Relaxed surfaces of SiRu2AlGe (P4/mmm)

Miller indices refer to the conventional cell with roughly a = 3.0 Å, c = 16.4 Å. A slab's termination, or an adsorbate's site, needn't be the most stable one. Unless it was free, the lattice is the bulk crystal's, which may come from another functional.

A (001) slab (2 Al, 2 Ge, 4 Ru and 2 Si atoms), relaxed in r2SCAN:
10
Lattice="2.964 0 0 0 2.964 0 0 0 28.3634" pbc="T T F"
Ge 0 0 7.205
Ru 1.482 1.482 8.612
Al 0 0 10.142
Ru 1.482 1.482 11.75
Si 0 0 13.009
Si 0 0 15.354
Ru 1.482 1.482 16.613
Al 0 0 18.221
Ru 1.482 1.482 19.752
Ge 0 0 21.158
